Relaxed structures: Fm-3m RbF(100) on Fm-3m SrSe(100)

5 cells of RbF(100) on 4 of SrSe(100), with [031] along [011]; the film is strained by +0.1% and +0.1% in the plane and +0.2% along its normal. The learned potential PET-MAD placed the film on the substrate, for up to three pairs of terminations. DFT then relaxed up to 6 Å on each side of the interface, with the rest of the substrate held and the rest of the film rigid, and the same atoms of each slab alone.

The interface (35 F, 35 Rb, 24 Se and 24 Sr atoms), relaxed in r2SCAN+rVV10:
118
Lattice="8.8405 0 0 0 8.8405 0 0 0 50.4" pbc="T T F"
Se 0.001 0.004 7.366
Se 4.421 0.004 7.366
Sr 2.212 2.214 7.447
Sr 6.632 2.214 7.447
Se 0.001 4.425 7.366
Se 4.421 4.425 7.366
Sr 2.212 6.634 7.447
Sr 6.632 6.634 7.447
Sr 0.005 0.005 10.485
Sr 4.425 0.005 10.485
Se 2.211 2.214 10.51
Se 6.631 2.214 10.51
Sr 0.005 4.425 10.485
Sr 4.425 4.425 10.485
Se 2.211 6.634 10.51
Se 6.631 6.634 10.51
Se 0 0 13.621
Se 4.42 0 13.621
Sr 2.21 2.21 13.621
Sr 6.63 2.21 13.621
Se 0 4.42 13.621
Se 4.42 4.42 13.621
Sr 2.21 6.63 13.621
Sr 6.63 6.63 13.621
Sr 0 0 16.746
Sr 4.42 0 16.746
Se 2.21 2.21 16.746
Se 6.63 2.21 16.746
Sr 0 4.42 16.746
Sr 4.42 4.42 16.746
Se 2.21 6.63 16.746
Se 6.63 6.63 16.746
Sr 2.21 2.21 19.791
Sr 6.63 2.21 19.884
Se 4.427 4.431 19.878
Se 8.829 4.427 19.878
Sr 2.209 6.63 19.884
Sr 6.63 6.63 19.926
Se 4.431 8.832 19.878
Se 8.832 8.83 19.878
Se 2.209 2.21 22.778
Sr 0.092 0.024 22.995
Sr 4.394 0.092 22.995
Sr 0.022 4.325 22.995
Sr 4.325 4.396 22.995
Se 6.628 2.209 23.066
Se 2.207 6.629 23.066
Se 6.63 6.63 23.23
F 0.54 0.107 25.476
F 4.304 0.542 25.474
F 0.104 3.872 25.473
F 3.871 4.309 25.471
Rb 6.868 0.378 26.035
Rb 2.205 2.209 25.961
Rb 6.376 4.021 26.039
Rb 0.365 6.382 26.035
Rb 4.008 6.875 26.04
F 6.607 6.622 26.655
F 7.458 0.538 28.943
Rb 4.783 1.251 28.875
Rb 8.451 3.154 28.877
F 5.776 3.866 28.945
Rb 3.148 4.79 28.876
F 0.531 5.783 28.942
F 3.858 7.465 28.946
Rb 1.245 8.458 28.875
F 2.197 2.204 28.989
Rb 6.615 6.623 29.13
Rb 7.501 0.434 31.738
F 4.848 1.318 31.738
Rb 2.196 2.202 31.738
F 8.385 3.086 31.738
Rb 5.732 3.97 31.738
F 3.08 4.854 31.738
Rb 0.428 5.738 31.738
F 6.617 6.622 31.738
Rb 3.964 7.506 31.738
F 1.312 8.391 31.738
F 7.501 0.434 34.539
Rb 4.848 1.318 34.539
F 2.196 2.202 34.539
Rb 8.385 3.086 34.539
F 5.732 3.97 34.539
Rb 3.08 4.854 34.539
F 0.428 5.738 34.539
Rb 6.617 6.622 34.539
F 3.964 7.506 34.539
Rb 1.312 8.391 34.539
Rb 7.501 0.434 37.34
F 4.848 1.318 37.34
Rb 2.196 2.202 37.34
F 8.385 3.086 37.34
Rb 5.732 3.97 37.34
F 3.08 4.854 37.34
Rb 0.428 5.738 37.34
F 6.617 6.622 37.34
Rb 3.964 7.506 37.34
F 1.312 8.391 37.34
Rb 4.858 1.327 40.138
Rb 8.394 3.095 40.138
Rb 3.09 4.863 40.138
Rb 6.626 6.631 40.138
Rb 1.322 8.399 40.138
F 7.498 0.438 40.168
F 2.194 2.206 40.168
F 5.73 3.974 40.168
F 0.426 5.742 40.168
F 3.962 7.51 40.168
Rb 7.5 0.435 42.945
F 4.846 1.318 42.892
Rb 2.196 2.203 42.945
F 8.382 3.086 42.892
Rb 5.732 3.971 42.945
F 3.078 4.854 42.892
Rb 0.428 5.739 42.945
F 6.614 6.622 42.892
Rb 3.964 7.507 42.945
F 1.31 8.39 42.892

The strained slab of Fm-3m RbF(100) alone (35 F and 35 Rb atoms), relaxed in r2SCAN+rVV10:
70
Lattice="8.8405 0 0 0 8.8405 0 0 0 30.24" pbc="T T F"
Rb 7.502 0.428 6.713
Rb 2.198 2.196 6.713
Rb 5.734 3.964 6.713
Rb 0.43 5.732 6.713
Rb 3.966 7.5 6.713
F 4.849 1.312 6.767
F 8.385 3.08 6.767
F 3.08 4.848 6.767
F 6.617 6.616 6.767
F 1.312 8.384 6.767
F 7.5 0.428 9.495
Rb 4.851 1.311 9.526
F 2.196 2.196 9.495
Rb 8.387 3.079 9.526
F 5.732 3.964 9.495
Rb 3.083 4.848 9.526
F 0.428 5.732 9.495
Rb 6.619 6.616 9.526
F 3.964 7.5 9.495
Rb 1.315 8.384 9.526
Rb 7.504 0.426 12.321
F 4.852 1.31 12.321
Rb 2.2 2.194 12.321
F 8.388 3.079 12.321
Rb 5.736 3.962 12.321
F 3.084 4.847 12.321
Rb 0.432 5.731 12.321
F 6.62 6.615 12.321
Rb 3.968 7.499 12.321
F 1.316 8.383 12.321
F 7.504 0.426 15.122
Rb 4.852 1.31 15.122
F 2.2 2.194 15.122
Rb 8.388 3.079 15.122
F 5.736 3.962 15.122
Rb 3.084 4.847 15.122
F 0.432 5.731 15.122
Rb 6.62 6.615 15.122
F 3.968 7.499 15.122
Rb 1.316 8.383 15.122
Rb 7.504 0.426 17.922
F 4.852 1.31 17.922
Rb 2.2 2.194 17.922
F 8.388 3.079 17.922
Rb 5.736 3.962 17.922
F 3.084 4.847 17.922
Rb 0.432 5.731 17.922
F 6.62 6.615 17.922
Rb 3.968 7.499 17.922
F 1.316 8.383 17.922
Rb 4.861 1.319 20.72
Rb 8.398 3.087 20.72
Rb 3.093 4.855 20.72
Rb 6.629 6.623 20.72
Rb 1.325 8.391 20.72
F 7.502 0.43 20.75
F 2.197 2.198 20.75
F 5.734 3.966 20.75
F 0.429 5.734 20.75
F 3.966 7.502 20.75
Rb 7.503 0.427 23.527
F 4.849 1.31 23.474
Rb 2.199 2.195 23.527
F 8.385 3.078 23.474
Rb 5.735 3.963 23.527
F 3.081 4.846 23.474
Rb 0.431 5.731 23.527
F 6.617 6.614 23.474
Rb 3.967 7.5 23.527
F 1.313 8.382 23.474
